Relaxed structures: V2Pd2C

In V2Pd2C, every Pd atom was replaced by Cu, Zn or Ag. Each began in the structure of V2Pd2C, and the atoms and the lattice relaxed within its symmetry.

V2Pd2C (R-3m), relaxed in optB86b-vdW (VASP):
{"group": "R-3m", "cell": {"a": 2.85, "c": 26.288}, "sites": [["C", "3a", 0, 0, 0], ["Pd", "6c", 0, 0, 0.1228], ["V", "6c", 0, 0, 0.3764]]}

V2Pd2C (R-3m), relaxed in rMS-RPBEl (VASP):
{"group": "R-3m", "cell": {"a": 2.853, "c": 26.372}, "sites": [["C", "3a", 0, 0, 0], ["Pd", "6c", 0, 0, 0.1229], ["V", "6c", 0, 0, 0.3767]]}

V2Pd2C (R-3m), relaxed in r2SCAN+D3(BJ)-ATM (our DFT code):
{"group": "R-3m", "cell": {"a": 2.846, "c": 26.226}, "sites": [["C", "3a", 0, 0, 0], ["Pd", "6c", 0, 0, 0.1228], ["V", "6c", 0, 0, 0.3763]]}

V2Pd2C (R-3m), relaxed in HSE06 (our DFT code):
{"group": "R-3m", "cell": {"a": 2.839, "c": 26.197}, "sites": [["C", "3a", 0, 0, 0], ["Pd", "6c", 0, 0, 0.1224], ["V", "6c", 0, 0, 0.376]]}

V2Cu2C (R-3m), relaxed in PBEsol (our DFT code):
{"group": "R-3m", "cell": {"a": 2.817, "c": 24.687}, "sites": [["C", "3a", 0, 0, 0], ["Cu", "6c", 0, 0, 0.1283], ["V", "6c", 0, 0, 0.3788]]}

V2Cu2C (R-3m), relaxed in optB86b-vdW (VASP):
{"group": "R-3m", "cell": {"a": 2.843, "c": 24.784}, "sites": [["C", "3a", 0, 0, 0], ["Cu", "6c", 0, 0, 0.1281], ["V", "6c", 0, 0, 0.3789]]}

V2Cu2C (R-3m), relaxed in rMS-RPBEl (VASP):
{"group": "R-3m", "cell": {"a": 2.842, "c": 24.94}, "sites": [["C", "3a", 0, 0, 0], ["Cu", "6c", 0, 0, 0.1279], ["V", "6c", 0, 0, 0.379]]}

V2Cu2C (R-3m), relaxed in r2SCAN+D3(BJ)-ATM (our DFT code):
{"group": "R-3m", "cell": {"a": 2.824, "c": 24.71}, "sites": [["C", "3a", 0, 0, 0], ["Cu", "6c", 0, 0, 0.1285], ["V", "6c", 0, 0, 0.379]]}

V2Cu2C (R-3m), relaxed in HSE06 (our DFT code):
{"group": "R-3m", "cell": {"a": 2.833, "c": 24.985}, "sites": [["C", "3a", 0, 0, 0], ["Cu", "6c", 0, 0, 0.1277], ["V", "6c", 0, 0, 0.3775]]}

V2Zn2C (R-3m), relaxed in PBEsol (our DFT code) (doubtful: two programs disagree under PBEsol):
{"group": "R-3m", "cell": {"a": 2.833, "c": 26.259}, "sites": [["C", "3a", 0, 0, 0], ["V", "6c", 0, 0, 0.376], ["Zn", "6c", 0, 0, 0.1247]]}

V2Zn2C (R-3m), relaxed in optB86b-vdW (VASP):
{"group": "R-3m", "cell": {"a": 2.855, "c": 26.49}, "sites": [["C", "3a", 0, 0, 0], ["V", "6c", 0, 0, 0.376], ["Zn", "6c", 0, 0, 0.1242]]}

V2Zn2C (R-3m), relaxed in rMS-RPBEl (VASP):
{"group": "R-3m", "cell": {"a": 2.859, "c": 26.661}, "sites": [["C", "3a", 0, 0, 0], ["V", "6c", 0, 0, 0.376], ["Zn", "6c", 0, 0, 0.1238]]}

V2Zn2C (R-3m), relaxed in r2SCAN+D3(BJ)-ATM (our DFT code):
{"group": "R-3m", "cell": {"a": 2.833, "c": 26.38}, "sites": [["C", "3a", 0, 0, 0], ["V", "6c", 0, 0, 0.3763], ["Zn", "6c", 0, 0, 0.1249]]}

V2Zn2C (R-3m), relaxed in HSE06 (our DFT code):
{"group": "R-3m", "cell": {"a": 2.832, "c": 26.939}, "sites": [["C", "3a", 0, 0, 0], ["V", "6c", 0, 0, 0.3749], ["Zn", "6c", 0, 0, 0.1227]]}

V2Ag2C (R-3m), relaxed in PBEsol (our DFT code):
{"group": "R-3m", "cell": {"a": 2.894, "c": 27.212}, "sites": [["Ag", "6c", 0, 0, 0.1234], ["C", "3a", 0, 0, 0], ["V", "6c", 0, 0, 0.3727]]}

V2Ag2C (R-3m), relaxed in optB86b-vdW (VASP):
{"group": "R-3m", "cell": {"a": 2.913, "c": 27.39}, "sites": [["Ag", "6c", 0, 0, 0.1233], ["C", "3a", 0, 0, 0], ["V", "6c", 0, 0, 0.3727]]}

V2Ag2C (R-3m), relaxed in rMS-RPBEl (VASP):
{"group": "R-3m", "cell": {"a": 2.918, "c": 27.56}, "sites": [["Ag", "6c", 0, 0, 0.1232], ["C", "3a", 0, 0, 0], ["V", "6c", 0, 0, 0.3729]]}

V2Ag2C (R-3m), relaxed in r2SCAN+D3(BJ)-ATM (our DFT code):
{"group": "R-3m", "cell": {"a": 2.904, "c": 27.463}, "sites": [["Ag", "6c", 0, 0, 0.1234], ["C", "3a", 0, 0, 0], ["V", "6c", 0, 0, 0.3725]]}

V2Ag2C (R-3m), relaxed in HSE06 (our DFT code):
{"group": "R-3m", "cell": {"a": 2.941, "c": 27.394}, "sites": [["Ag", "6c", 0, 0, 0.1224], ["C", "3a", 0, 0, 0], ["V", "6c", 0, 0, 0.37]]}

V2Cu2C (R-3m), held on the lattice of V2Pd2C, relaxed in r2SCAN (our DFT code):
{"group": "R-3m", "cell": {"a": 2.854, "c": 26.275}, "sites": [["C", "3a", 0, 0, 0], ["Cu", "6c", 0, 0, 0.1272], ["V", "6c", 0, 0, 0.3768]]}

V2Cu2C (R-3m), held on the lattice of V2Pd2C, relaxed in PBEsol (our DFT code):
{"group": "R-3m", "cell": {"a": 2.831, "c": 26.147}, "sites": [["C", "3a", 0, 0, 0], ["Cu", "6c", 0, 0, 0.1271], ["V", "6c", 0, 0, 0.3769]]}

V2Cu2C (R-3m), held on the lattice of V2Pd2C, relaxed in optB86b-vdW (VASP):
{"group": "R-3m", "cell": {"a": 2.851, "c": 26.287}, "sites": [["C", "3a", 0, 0, 0], ["Cu", "6c", 0, 0, 0.1267], ["V", "6c", 0, 0, 0.377]]}

V2Cu2C (R-3m), held on the lattice of V2Pd2C, relaxed in rMS-RPBEl (VASP):
{"group": "R-3m", "cell": {"a": 2.853, "c": 26.37}, "sites": [["C", "3a", 0, 0, 0], ["Cu", "6c", 0, 0, 0.1272], ["V", "6c", 0, 0, 0.3774]]}

V2Cu2C (R-3m), held on the lattice of V2Pd2C, relaxed in r2SCAN+D3(BJ)-ATM (our DFT code):
{"group": "R-3m", "cell": {"a": 2.846, "c": 26.225}, "sites": [["C", "3a", 0, 0, 0], ["Cu", "6c", 0, 0, 0.1272], ["V", "6c", 0, 0, 0.377]]}

V2Cu2C (R-3m), held on the lattice of V2Pd2C, relaxed in HSE06 (our DFT code):
{"group": "R-3m", "cell": {"a": 2.839, "c": 26.197}, "sites": [["C", "3a", 0, 0, 0], ["Cu", "6c", 0, 0, 0.1266], ["V", "6c", 0, 0, 0.376]]}
